Relaxed point defects in Sr2Hf7O16 (R-3)

Each is one defect in a periodic cell, named by the atoms that it adds and removes. Nearby atoms may have rearranged, and its site needn't be the most stable one. Unless it was free, the lattice is the bulk crystal's, which may come from another functional.

Sr in place of one O atom (Hf21O47Sr7, charge +2), loosely relaxed in r2SCAN:
75
Lattice="-3.1878 -1.8405 -8.8884 9.5634 -5.5215 0 0 -11.0429 0" pbc="T T T"
Sr 3.218 -16.556 -8.863
Sr -0.024 -11.039 -8.87
Sr 6.371 -11.017 -8.864
Hf 3.185 -12.882 -8.849
Hf 0.003 -7.344 -8.841
O 3.999 -14.424 -7.735
O 1.447 -12.783 -7.721
O 4.132 -11.405 -7.732
O 0.694 -8.929 -7.723
O -1.725 -7.204 -7.715
O 1.029 -5.96 -7.716
O -2.4 -11.332 -7.625
O 4.648 -7.39 -7.622
O -2.309 -3.266 -7.613
O 2.974 -9.328 -6.492
O 0.181 -3.778 -6.481
O 6.326 -14.493 -6.43
O -0.07 -11.078 -6.214
O 6.373 -10.959 -6.239
O 3.267 -5.543 -6.197
Hf 4.342 -14.835 -5.776
Hf 0.909 -12.882 -5.786
Hf 7.181 -12.747 -5.797
Hf 4.315 -10.901 -5.798
Hf -1.971 -10.371 -5.84
Hf 1.075 -9.473 -5.803
Hf 3.595 -7.535 -5.848
Hf 1.282 -5.335 -5.797
Hf -1.698 -4.103 -5.834
Sr 6.342 -7.232 -5.723
O 2.248 -14.381 -5.179
O 4.951 -12.894 -5.187
O 2.339 -11.326 -5.185
O 4.991 -9.001 -5.169
O -0.954 -8.724 -5.245
O 1.664 -7.479 -5.248
O -0.742 -5.819 -5.248
O -1.064 -2.211 -5.126
O 7.761 -16.45 -3.814
O 7.303 -9.614 -3.764
O 3.996 -7 -3.832
O 7.209 -12.597 -3.635
O 4.556 -10.999 -3.558
O 0.909 -9.559 -3.635
O 1.419 -5.443 -3.635
O 4.148 -3.97 -3.591
O 0.873 -12.608 -3.535
Hf 5.168 -9.065 -3.052
Hf 8.428 -14.512 -3.037
Hf 5.191 -13.043 -3.029
Hf 2.341 -11.054 -3.042
Hf 8.461 -7.581 -3.046
Hf 2.006 -7.474 -3.024
Hf -0.873 -5.544 -3.027
Hf 5.538 -5.426 -3.048
Hf 2.042 -3.471 -3.018
O 6.385 -7.358 -2.894
O 3.193 -12.872 -2.552
O 3.169 -9.14 -2.58
O 0.002 -7.356 -2.592
O 6.421 -14.7 -2.522
O -0.02 -3.7 -2.539
O 8.724 -15.032 -1.117
O 5.487 -12.531 -1.109
O 8.115 -11.062 -1.126
O 1.744 -11.041 -1.091
O 5.54 -9.485 -1.132
O 2.268 -6.986 -1.13
O 8.63 -6.992 -1.112
O 4.952 -5.597 -1.146
O 2.346 -3.964 -1.099
Sr 3.239 -12.867 -0.026
Sr 9.54 -12.825 -0.012
Hf -0.001 -11.032 -0.038
Sr 6.342 -7.39 -0.043

Sr in place of one O atom (Hf21O47Sr7, charge +4), loosely relaxed in r2SCAN:
75
Lattice="-3.1878 -1.8405 -8.8884 9.5634 -5.5215 0 0 -11.0429 0" pbc="T T T"
Sr 0.046 -14.704 -8.887
Sr 3.213 -16.541 -8.833
Sr 6.367 -11.055 -8.849
Hf -0.037 -7.385 -8.764
O 3.988 -14.373 -7.767
O 1.454 -12.841 -7.714
O 4.122 -11.4 -7.737
O -2.328 -11.282 -7.686
O 0.732 -8.937 -7.695
O -1.828 -7.412 -7.695
O 1.007 -5.973 -7.666
O 4.646 -7.323 -7.635
O -2.359 -3.192 -7.554
O 3.057 -9.312 -6.478
O 0.123 -3.776 -6.413
O 0.079 -11.067 -6.304
O 6.402 -11 -6.28
O 6.194 -14.759 -6.128
O 3.336 -5.5 -6.131
Hf -1.706 -10.32 -5.964
Hf 3.636 -7.521 -5.855
Hf 4.13 -14.64 -5.831
Hf 0.867 -12.893 -5.788
Hf 7.128 -12.799 -5.769
Hf 4.356 -10.866 -5.81
Hf 1.189 -9.465 -5.778
Sr 6.297 -6.996 -5.779
Hf 1.242 -5.354 -5.781
Hf -1.781 -4.067 -5.795
O -0.864 -8.666 -5.321
O 2.198 -14.366 -5.163
O 4.945 -12.841 -5.225
O 2.379 -11.328 -5.185
O 5.163 -8.942 -5.229
O 1.716 -7.481 -5.222
O -0.783 -5.821 -5.233
O -1.158 -2.126 -5.131
O 7.438 -16.347 -4.084
O 4.125 -6.929 -3.876
O 0.813 -9.678 -3.659
O 7.324 -9.603 -3.703
O 4.2 -3.999 -3.666
O 7.215 -12.675 -3.638
O 0.846 -12.643 -3.552
O 4.609 -10.986 -3.566
O 1.441 -5.457 -3.626
Hf 8.394 -14.53 -3.052
Hf 2.338 -11.07 -3.065
Hf 5.209 -9.043 -3.086
Hf 5.201 -13.049 -3.005
Hf 8.463 -7.68 -3.032
Hf 1.998 -7.433 -3.015
Hf -0.87 -5.581 -3.023
Hf 2.036 -3.491 -2.974
Hf 5.451 -5.449 -2.887
O 6.425 -7.323 -2.775
O 3.162 -9.11 -2.739
O 3.195 -12.9 -2.578
O 0.008 -7.398 -2.599
O 0.001 -3.754 -2.518
O 6.398 -14.729 -2.431
O 8.715 -15.061 -1.153
O 5.465 -12.518 -1.114
O 8.098 -11.084 -1.14
O 1.777 -11.042 -1.106
O 5.506 -9.463 -1.15
O 2.303 -6.993 -1.131
O 8.684 -7.019 -1.125
O 2.343 -3.988 -1.058
O 4.932 -5.597 -1.049
Hf 0.025 -11.043 -0.074
Sr 3.21 -9.204 -0.051
Sr 9.495 -12.867 -0.006
Hf 6.34 -10.996 -0.005
Sr 6.385 -7.396 -0.037

Sr in place of one O atom (Hf21O47Sr7, charge -2, atomic moments summing to 1.6 μB), loosely relaxed in r2SCAN:
75
Lattice="-3.1878 -1.8405 -8.8884 9.5634 -5.5215 0 0 -11.0429 0" pbc="T T T"
Sr 6.379 -11.048 -8.852
Sr -0.009 -11.042 -8.771
Hf 0.001 -7.385 -8.837
Hf 6.37 -7.376 -8.846
Sr 3.236 -5.55 -8.823
O 3.963 -14.459 -7.759
O 1.449 -12.799 -7.744
O 4.153 -11.485 -7.743
O -2.335 -11.319 -7.727
O 0.646 -8.915 -7.673
O 4.618 -7.431 -7.694
O -1.683 -7.154 -7.716
O 1.042 -5.952 -7.747
O -2.272 -3.355 -7.71
O 2.974 -9.412 -6.699
O 6.347 -14.431 -6.61
O 0.194 -3.805 -6.514
O 6.357 -11.012 -6.252
O -0.033 -11.077 -6.178
O 3.29 -5.595 -6.178
Hf -1.979 -10.431 -5.965
Hf 3.643 -7.672 -5.855
Hf -1.749 -4.057 -5.9
Hf 4.317 -14.822 -5.814
Hf 0.922 -12.908 -5.789
Hf 7.184 -12.777 -5.798
Hf 4.265 -10.873 -5.786
Hf 1.294 -5.371 -5.815
Hf 1.181 -9.472 -5.709
O 5.098 -9.088 -5.305
O 1.591 -7.438 -5.301
O 2.281 -14.398 -5.203
O 4.949 -12.941 -5.167
O 2.336 -11.423 -5.202
O -0.996 -8.756 -5.165
O -0.765 -5.798 -5.238
O 5.674 -16.104 -5.07
O -0.957 -2.253 -5.137
Sr 6.369 -7.261 -4.93
O 7.799 -16.552 -3.667
O 7.313 -9.487 -3.744
O 4.067 -7.087 -3.747
O 1.417 -5.438 -3.666
O 7.157 -12.541 -3.639
O 4.557 -11.009 -3.559
O 0.851 -9.624 -3.568
O 0.908 -12.661 -3.523
O 4.088 -3.935 -3.474
Hf 2.368 -10.99 -3.059
Hf 4.997 -9.048 -3.084
Hf 2.046 -7.633 -3.141
Hf -0.855 -5.553 -3.087
Hf 8.411 -14.577 -3.043
Hf 5.165 -13.055 -3.023
Hf 5.523 -5.402 -2.975
Hf 2.045 -3.469 -3.002
Hf -1.077 -2.088 -3.017
O 0.005 -7.383 -2.66
O 6.42 -14.674 -2.492
O 3.187 -12.836 -2.539
O 0 -3.753 -2.49
O 3.134 -9.175 -2.236
O 8.114 -11.116 -1.157
O 5.563 -9.528 -1.175
O 2.283 -6.935 -1.194
O 8.721 -15.047 -1.094
O 5.469 -12.559 -1.098
O 1.712 -11.079 -1.088
O 8.653 -7.043 -1.086
O 4.986 -5.591 -1.072
O 2.349 -3.941 -1.086
Sr 6.373 -7.421 -0.139
Sr 0.025 -7.324 -0.114
Sr 3.222 -12.873 -0.039
Hf 6.375 -11.04 -0.005

Sr in place of one O atom (Hf21O47Sr7, charge -4, atomic moments summing to 1.6 μB), loosely relaxed in r2SCAN:
75
Lattice="-3.1878 -1.8405 -8.8884 9.5634 -5.5215 0 0 -11.0429 0" pbc="T T T"
Hf 6.372 -18.364 -8.841
Sr 6.39 -11.072 -8.807
Hf -0.007 -7.409 -8.847
Sr -0.057 -11.048 -8.735
Sr 3.235 -5.547 -8.75
O 1.431 -12.767 -7.755
O 4.139 -11.435 -7.758
O 3.892 -14.427 -7.727
O -2.362 -11.31 -7.69
O 0.69 -8.951 -7.72
O 4.622 -7.406 -7.676
O -1.678 -7.204 -7.709
O 1.036 -5.998 -7.744
O -2.265 -3.367 -7.722
O 6.28 -14.444 -6.708
O 2.987 -9.35 -6.682
O 0.219 -3.81 -6.578
O 6.361 -11.045 -6.23
O 3.238 -5.573 -6.185
O -0.094 -11.076 -6.138
Hf -1.735 -4.094 -5.934
Hf 4.378 -14.823 -5.781
Hf 0.931 -12.894 -5.801
Hf 4.268 -10.852 -5.792
Hf -2.067 -10.335 -5.83
Hf 3.674 -7.629 -5.827
Hf 1.277 -5.363 -5.811
Hf 7.15 -12.863 -5.724
Hf 1.17 -9.473 -5.711
O 5.538 -16.378 -5.256
O 5.103 -9.073 -5.301
O -0.843 -8.691 -5.279
O 1.63 -7.437 -5.295
O 2.258 -14.383 -5.179
O 4.858 -12.873 -5.213
O 2.322 -11.402 -5.224
O -0.745 -5.804 -5.209
O -0.859 -2.346 -5.066
Sr 6.478 -7.34 -4.91
O 7.76 -16.53 -3.705
O 7.331 -9.502 -3.703
O 4.066 -7.121 -3.733
O 1.428 -5.426 -3.662
O 7.184 -12.472 -3.58
O 4.553 -10.999 -3.568
O 0.841 -9.611 -3.574
O 0.929 -12.626 -3.48
O 4.117 -3.955 -3.543
Hf 8.282 -14.511 -3.15
Hf 5.238 -13.114 -3.093
Hf 2.372 -10.988 -3.067
Hf 4.984 -9.056 -3.073
Hf 2.03 -7.669 -3.142
Hf -0.833 -5.524 -3.081
Hf 5.598 -5.326 -3.042
Hf 2.06 -3.454 -3.012
Hf -1.041 -2.099 -2.965
O -0.008 -7.379 -2.692
O 3.23 -12.854 -2.583
O 0.042 -3.742 -2.445
O 6.404 -14.665 -2.228
O 3.12 -9.188 -2.209
O 5.559 -9.488 -1.164
O 2.245 -6.96 -1.189
O 4.948 -5.615 -1.153
O 8.732 -15.077 -1.137
O 5.468 -12.489 -1.136
O 1.732 -11.093 -1.076
O 8.132 -11.103 -1.133
O 2.379 -3.946 -1.095
O 8.656 -7.05 -1.044
Sr 0.002 -7.373 -0.165
Sr 3.244 -12.87 -0.083
Sr 6.346 -7.389 -0.137
Hf 6.371 -11.036 -0.015

Sr in place of one O atom (Hf21O47Sr7, charge +3, atomic moments summing to 0.6 μB), loosely relaxed in r2SCAN:
75
Lattice="-3.1878 -1.8405 -8.8884 9.5634 -5.5215 0 0 -11.0429 0" pbc="T T T"
Sr 3.217 -16.549 -8.855
Sr 6.345 -14.674 -8.88
Hf 3.174 -12.861 -8.869
Sr 6.37 -11.022 -8.858
Hf -0.021 -7.356 -8.808
O 3.992 -14.401 -7.737
O 1.448 -12.798 -7.724
O 4.131 -11.404 -7.736
O 0.709 -8.924 -7.717
O -1.766 -7.274 -7.714
O 1.021 -5.963 -7.702
O -2.386 -11.33 -7.627
O 4.643 -7.37 -7.626
O -2.332 -3.247 -7.588
O 2.998 -9.327 -6.497
O 0.172 -3.776 -6.452
O 6.302 -14.572 -6.314
O -0.016 -11.063 -6.265
O 6.384 -10.973 -6.246
O 3.292 -5.533 -6.175
Hf -1.853 -10.382 -5.862
Hf 3.601 -7.54 -5.856
Hf 4.257 -14.764 -5.8
Hf 0.903 -12.882 -5.792
Hf 7.167 -12.766 -5.785
Hf 4.326 -10.896 -5.803
Hf 1.116 -9.463 -5.796
Hf 1.272 -5.347 -5.796
Hf -1.714 -4.099 -5.821
Sr 6.314 -7.179 -5.744
O -0.914 -8.715 -5.276
O 2.252 -14.362 -5.186
O 4.94 -12.874 -5.198
O 2.347 -11.323 -5.186
O 5.027 -8.988 -5.183
O 1.679 -7.48 -5.24
O -0.749 -5.826 -5.248
O -1.1 -2.168 -5.146
O 7.659 -16.421 -3.894
O 7.318 -9.604 -3.753
O 4.031 -6.963 -3.848
O 7.216 -12.628 -3.636
O 4.574 -10.999 -3.555
O 0.881 -9.59 -3.637
O 1.424 -5.443 -3.637
O 4.168 -3.983 -3.621
O 0.86 -12.619 -3.548
Hf 5.18 -9.068 -3.062
Hf 8.417 -14.51 -3.034
Hf 5.193 -13.044 -3.019
Hf 2.338 -11.058 -3.05
Hf 8.458 -7.615 -3.049
Hf 2.004 -7.461 -3.02
Hf -0.865 -5.556 -3.024
Hf 5.484 -5.446 -2.97
Hf 2.036 -3.476 -3.004
O 6.39 -7.351 -2.862
O 3.192 -12.883 -2.561
O 3.169 -9.128 -2.629
O 0.007 -7.365 -2.588
O 6.407 -14.715 -2.494
O -0.014 -3.713 -2.532
O 8.721 -15.034 -1.123
O 5.481 -12.527 -1.109
O 8.112 -11.07 -1.131
O 1.755 -11.041 -1.094
O 5.529 -9.478 -1.136
O 2.281 -6.985 -1.132
O 8.642 -6.992 -1.128
O 4.95 -5.599 -1.111
O 2.346 -3.971 -1.09
Hf 0.007 -11.035 -0.052
Sr 3.237 -12.865 -0.017
Sr 3.18 -9.195 -0.01
Sr 6.36 -7.395 -0.042

Sr in place of one O atom (Hf21O47Sr7, charge +1, atomic moments summing to 0.6 μB), loosely relaxed in r2SCAN:
75
Lattice="-3.1878 -1.8405 -8.8884 9.5634 -5.5215 0 0 -11.0429 0" pbc="T T T"
Sr -0.043 -11.038 -8.857
Sr 3.227 -16.554 -8.822
Hf 3.18 -12.884 -8.847
Sr 6.379 -11.027 -8.85
Hf 0.004 -7.346 -8.84
O 3.96 -14.416 -7.725
O 1.433 -12.767 -7.721
O 4.13 -11.396 -7.735
O 0.701 -8.945 -7.737
O -1.687 -7.16 -7.693
O 1.055 -5.977 -7.707
O -2.418 -11.347 -7.632
O 4.65 -7.388 -7.621
O -2.302 -3.284 -7.617
O 6.323 -14.465 -6.609
O 2.975 -9.324 -6.484
O 0.189 -3.791 -6.502
O -0.109 -11.081 -6.182
O 6.368 -10.974 -6.222
O 3.287 -5.534 -6.168
Hf 4.398 -14.832 -5.762
Hf 0.905 -12.882 -5.783
Hf 7.157 -12.787 -5.772
Hf 4.315 -10.891 -5.8
Hf -2.029 -10.304 -5.817
Hf 1.062 -9.482 -5.807
Hf 3.608 -7.53 -5.837
Hf 1.294 -5.332 -5.789
Hf -1.691 -4.131 -5.838
Sr 6.387 -7.236 -5.74
O -0.906 -8.687 -5.274
O 1.672 -7.475 -5.251
O 2.237 -14.383 -5.167
O 4.935 -12.89 -5.198
O 2.336 -11.336 -5.196
O 5.005 -8.993 -5.175
O -0.729 -5.819 -5.227
O -1.04 -2.257 -5.108
O 7.783 -16.48 -3.782
O 7.294 -9.62 -3.758
O 3.99 -7.023 -3.823
O 7.197 -12.567 -3.607
O 4.546 -10.992 -3.57
O 0.925 -9.55 -3.648
O 1.427 -5.445 -3.627
O 4.144 -3.977 -3.584
O 0.874 -12.598 -3.526
Hf 8.356 -14.502 -3.092
Hf 5.163 -9.055 -3.054
Hf 5.577 -5.39 -3.059
Hf 5.207 -13.073 -3.039
Hf 2.345 -11.053 -3.048
Hf 8.458 -7.568 -3.036
Hf 1.994 -7.493 -3.033
Hf -0.869 -5.536 -3.028
Hf 2.042 -3.467 -3.019
O 6.384 -7.353 -2.9
O 3.202 -12.874 -2.563
O 3.167 -9.145 -2.559
O -0.015 -7.363 -2.627
O -0.015 -3.695 -2.532
O 6.41 -14.695 -2.374
O 8.737 -15.051 -1.151
O 4.942 -5.612 -1.157
O 5.473 -12.505 -1.117
O 1.752 -11.053 -1.092
O 8.115 -11.06 -1.122
O 5.538 -9.474 -1.133
O 2.246 -6.986 -1.134
O 8.623 -7.007 -1.097
O 2.354 -3.96 -1.099
Sr 9.527 -12.856 -0.082
Sr 3.24 -12.87 -0.035
Hf -0.003 -11.019 -0.048
Sr 6.331 -7.384 -0.042

Sr in place of one O atom (Hf21O47Sr7, charge -3, atomic moments summing to 0.6 μB), loosely relaxed in r2SCAN:
75
Lattice="-3.1878 -1.8405 -8.8884 9.5634 -5.5215 0 0 -11.0429 0" pbc="T T T"
Hf 3.173 -12.873 -8.864
Sr 6.376 -11.053 -8.821
Hf -0.008 -7.401 -8.834
Sr 3.223 -5.557 -8.775
Sr -0.035 -11.039 -8.749
O 3.92 -14.44 -7.693
O 1.424 -12.785 -7.709
O 4.125 -11.432 -7.709
O -2.333 -11.28 -7.727
O 0.708 -8.943 -7.686
O 4.673 -7.393 -7.653
O -1.684 -7.177 -7.672
O 1.03 -5.972 -7.722
O -2.258 -3.389 -7.672
O 6.325 -14.464 -6.654
O 3.03 -9.294 -6.637
O 0.166 -3.826 -6.479
O 6.351 -11.031 -6.196
O 3.247 -5.584 -6.153
O -0.098 -11.063 -6.1
Sr 6.499 -7.258 -6.042
Hf 1.292 -5.362 -5.78
Hf -1.733 -4.185 -5.802
Hf 4.384 -14.837 -5.739
Hf 0.888 -12.897 -5.739
Hf 7.132 -12.848 -5.692
Hf 4.286 -10.811 -5.745
Hf -1.999 -10.252 -5.746
Hf 1.195 -9.474 -5.701
Hf 3.641 -7.602 -5.735
O 5.219 -8.977 -5.266
O -0.819 -8.668 -5.275
O 1.638 -7.435 -5.25
O 2.251 -14.394 -5.181
O 4.883 -12.885 -5.188
O 2.332 -11.384 -5.235
O -0.759 -5.829 -5.192
O 5.584 -5.384 -5.207
O -1.041 -2.299 -5.126
O 7.798 -16.535 -3.725
O 7.313 -9.589 -3.699
O 4.022 -7.06 -3.662
O 0.878 -12.645 -3.558
O 4.577 -10.965 -3.58
O 0.88 -9.589 -3.563
O 1.388 -5.417 -3.631
O 4.13 -3.974 -3.551
O 7.197 -12.515 -3.538
Hf 8.258 -14.48 -3.123
Hf 5.226 -13.162 -3.056
Hf 2.426 -10.973 -3.09
Hf 5.118 -8.954 -3.121
Hf 2.034 -7.687 -3.068
Hf 8.273 -7.598 -3.082
Hf 5.606 -5.536 -3.077
Hf -0.808 -5.536 -2.996
Hf 2.013 -3.434 -3.006
O 3.218 -12.851 -2.58
O -0.003 -7.387 -2.643
O -0.038 -3.685 -2.489
O 6.379 -14.753 -2.283
O 3.191 -9.185 -2.239
O 8.709 -15.065 -1.154
O 5.613 -9.498 -1.171
O 5.48 -12.531 -1.104
O 1.759 -11.095 -1.104
O 8.154 -11.097 -1.083
O 2.23 -6.988 -1.136
O 8.641 -7.034 -1.115
O 4.909 -5.665 -1.15
O 2.341 -3.949 -1.088
Hf -0.011 -11.043 -0.158
Sr -0.005 -7.38 -0.103
Sr 6.35 -7.394 -0.095
Sr 3.24 -12.887 -0.034

Sr in place of one O atom (Hf21O47Sr7, charge -5, atomic moments summing to 0.8 μB), loosely relaxed in r2SCAN:
75
Lattice="-3.1878 -1.8405 -8.8884 9.5634 -5.5215 0 0 -11.0429 0" pbc="T T T"
Hf -0.001 -7.407 -8.853
Hf 6.374 -18.361 -8.845
Sr 6.393 -11.073 -8.802
Sr 3.232 -5.543 -8.751
Sr -0.048 -11.041 -8.739
O 1.427 -12.77 -7.757
O 4.141 -11.44 -7.763
O 3.877 -14.429 -7.728
O -2.346 -11.301 -7.714
O 0.706 -8.942 -7.727
O 4.611 -7.395 -7.697
O -1.682 -7.226 -7.722
O 1.023 -5.981 -7.745
O -2.273 -3.365 -7.725
O 6.253 -14.453 -6.712
O 2.993 -9.357 -6.682
O 0.212 -3.796 -6.569
O -0.079 -11.069 -6.152
O 6.361 -11.062 -6.235
O 3.229 -5.567 -6.192
Hf -1.765 -4.076 -5.926
Hf 4.383 -14.829 -5.78
Hf 0.926 -12.894 -5.8
Hf 4.272 -10.852 -5.794
Hf -2.067 -10.372 -5.841
Hf 3.7 -7.619 -5.839
Hf 1.266 -5.356 -5.81
Hf 7.155 -12.883 -5.735
Hf 1.179 -9.466 -5.711
O 5.532 -16.379 -5.251
O 5.115 -9.09 -5.312
O -0.838 -8.685 -5.275
O 1.634 -7.433 -5.298
O 2.256 -14.381 -5.176
O 4.853 -12.879 -5.213
O 2.323 -11.404 -5.224
O -0.748 -5.805 -5.21
O -0.859 -2.326 -5.066
Sr 6.455 -7.346 -4.801
O 7.76 -16.523 -3.688
O 7.329 -9.506 -3.686
O 4.079 -7.128 -3.725
O 1.427 -5.418 -3.667
O 7.179 -12.467 -3.59
O 4.541 -11.013 -3.568
O 0.843 -9.617 -3.583
O 0.934 -12.628 -3.474
O 4.113 -3.952 -3.535
Hf 8.283 -14.517 -3.166
Hf 2.045 -7.673 -3.152
Hf 5.236 -13.114 -3.098
Hf 2.373 -10.991 -3.071
Hf 4.984 -9.065 -3.077
Hf -0.829 -5.527 -3.093
Hf 5.616 -5.313 -3.04
Hf 2.056 -3.449 -3.013
Hf -1.047 -2.099 -2.963
O 0.003 -7.378 -2.694
O 3.228 -12.859 -2.574
O 0.04 -3.746 -2.432
O 6.404 -14.648 -2.222
O 3.106 -9.199 -2.208
O 5.547 -9.492 -1.152
O 2.261 -6.952 -1.195
O 8.734 -15.077 -1.137
O 5.46 -12.485 -1.136
O 1.735 -11.099 -1.074
O 8.128 -11.112 -1.136
O 4.954 -5.592 -1.142
O 2.375 -3.944 -1.093
O 8.669 -7.052 -1.034
Sr 0.013 -7.374 -0.172
Sr 3.24 -12.872 -0.074
Sr 6.35 -7.384 -0.146
Hf 6.37 -11.037 -0.02

Sr in place of one Hf atom (Hf20O48Sr7, charge -2), loosely relaxed in r2SCAN:
75
Lattice="-3.1878 -1.8405 -8.8884 9.5634 -5.5215 0 0 -11.0429 0" pbc="T T T"
Hf 3.178 -12.878 -8.877
Sr 0.002 -11.039 -8.883
Sr -3.177 -9.162 -8.859
Sr 3.187 -9.206 -8.88
Hf 6.362 -7.343 -8.846
O 1.415 -12.85 -7.75
O 0.888 -8.895 -7.783
O -1.754 -7.297 -7.754
O 0.889 -5.858 -7.76
O 4.028 -14.389 -7.736
O -2.198 -11.445 -7.682
O 4.093 -11.37 -7.746
O 4.61 -7.452 -7.71
O -2.323 -3.414 -7.738
O 6.365 -14.72 -6.296
O 6.375 -11.057 -6.278
O 3.185 -9.229 -6.28
O 3.187 -5.521 -6.338
O 0.008 -3.701 -6.346
O 0.026 -11.053 -6.247
Hf 4.346 -14.941 -5.808
Hf 0.832 -12.884 -5.801
Hf 7.242 -12.882 -5.793
Hf 4.375 -10.867 -5.804
Hf -1.991 -10.831 -5.796
Hf 1.157 -9.389 -5.833
Hf 4.013 -7.358 -5.816
Hf 1.204 -5.324 -5.821
Hf -2.007 -3.904 -5.813
O -0.9 -8.856 -5.453
O 2.223 -14.386 -5.274
O 2.39 -11.381 -5.255
O 1.808 -7.395 -5.285
O 5.502 -5.78 -5.297
O -1.355 -1.961 -5.262
O 4.958 -12.97 -5.226
O 5.425 -8.874 -5.237
O -0.811 -5.771 -5.238
O 1.194 -9.454 -3.754
O 7.589 -16.656 -3.718
O 7.119 -12.469 -3.669
O 4.547 -10.939 -3.657
O 4.031 -7.133 -3.658
O 1.475 -5.415 -3.708
O 4.063 -4.083 -3.706
O 0.813 -12.612 -3.643
O 7.326 -9.498 -3.645
Hf 5.214 -13.081 -3.07
Hf 2.398 -11.037 -3.098
Hf 5.201 -8.998 -3.065
Hf 8.333 -7.569 -3.094
Hf 2.029 -7.537 -3.081
Hf -0.856 -5.551 -3.069
Hf 5.511 -5.548 -3.094
Hf 2.024 -3.48 -3.095
Sr 8.474 -14.594 -2.997
O 3.201 -12.89 -2.617
O 0.002 -3.699 -2.59
O 6.171 -14.747 -2.511
O 3.229 -9.193 -2.478
O 6.344 -7.394 -2.538
O 0.142 -7.179 -2.496
O 1.712 -11.064 -1.179
O 8.67 -6.997 -1.17
O 2.337 -3.988 -1.159
O 5.457 -12.508 -1.133
O 8.093 -11.04 -1.132
O 5.533 -9.522 -1.128
O 2.353 -7.033 -1.124
O 4.919 -5.593 -1.14
O 8.673 -14.958 -0.721
Hf 3.197 -5.528 -0.008
Sr 0 -3.675 -0.018
Sr 6.357 -3.679 -0.012
Sr 3.173 -1.839 -0.003

Hf in place of one O atom (Hf22O47Sr6, charge +2, atomic moments summing to 1.7 μB), loosely relaxed in r2SCAN:
75
Lattice="-3.1878 -1.8405 -8.8884 9.5634 -5.5215 0 0 -11.0429 0" pbc="T T T"
Hf 3.215 -12.898 -8.859
Sr 6.37 -11.052 -8.855
Sr 0.029 -11.048 -8.887
Sr 3.181 -9.222 -8.875
Hf -0.003 -7.373 -8.837
Sr 0.009 -3.68 -8.84
O -2.332 -3.372 -7.751
O 4.149 -14.554 -7.739
O 1.503 -12.909 -7.683
O -2.302 -11.414 -7.702
O 4.123 -11.45 -7.698
O 0.844 -8.886 -7.72
O -1.744 -7.363 -7.704
O 4.648 -7.357 -7.74
O 0.899 -5.882 -7.716
Hf 5.307 -16.517 -7.101
O 3.157 -9.263 -6.365
O 0.057 -11.048 -6.327
O 6.409 -11.039 -6.269
O 3.23 -5.52 -6.267
O -0.011 -3.702 -6.304
O 6.355 -14.793 -6.214
Hf 0.813 -12.878 -5.776
Hf 7.23 -12.889 -5.771
Hf 4.403 -10.842 -5.785
Hf 1.177 -9.414 -5.793
Hf 1.189 -5.361 -5.787
Hf -2.008 -3.891 -5.81
Hf 4.107 -14.609 -5.659
Hf -1.841 -10.819 -5.667
Hf 3.922 -7.466 -5.712
O 2.127 -14.402 -5.159
O 5.041 -12.866 -5.193
O 2.387 -11.326 -5.199
O -0.934 -8.872 -5.181
O 5.364 -8.922 -5.203
O 1.774 -7.452 -5.214
O -0.818 -5.799 -5.225
O -1.348 -1.9 -5.215
O 7.346 -9.524 -3.66
O 4.037 -7.026 -3.68
O 7.75 -16.489 -3.604
O 0.817 -12.614 -3.602
O 7.231 -12.626 -3.603
O 4.61 -10.98 -3.595
O 0.957 -9.551 -3.609
O 1.403 -5.452 -3.621
O 4.13 -3.998 -3.615
Hf 2.383 -11.058 -3.089
Hf 8.371 -7.588 -3.078
Hf 2.011 -7.539 -3.055
Hf -0.837 -5.537 -3.081
Hf 5.502 -5.531 -3.056
Hf 8.406 -14.509 -3.002
Hf 5.212 -13.029 -3.017
Hf 5.245 -9.028 -3.043
Hf 1.989 -3.483 -2.986
O 6.371 -14.719 -2.57
O 3.193 -12.892 -2.586
O 3.22 -9.174 -2.604
O 0.021 -7.362 -2.584
O 6.371 -7.365 -2.596
O -0.016 -3.691 -2.539
O 4.92 -5.561 -1.151
O 5.474 -12.55 -1.098
O 1.797 -11.066 -1.132
O 8.118 -11.072 -1.146
O 5.553 -9.554 -1.108
O 8.662 -7.056 -1.138
O 2.329 -7.017 -1.141
O 2.318 -3.989 -1.079
O 8.694 -14.992 -1.02
Sr 0.091 -7.187 -0.111
Sr 6.195 -3.687 -0.119
Hf 0.071 -0.113 -0.114
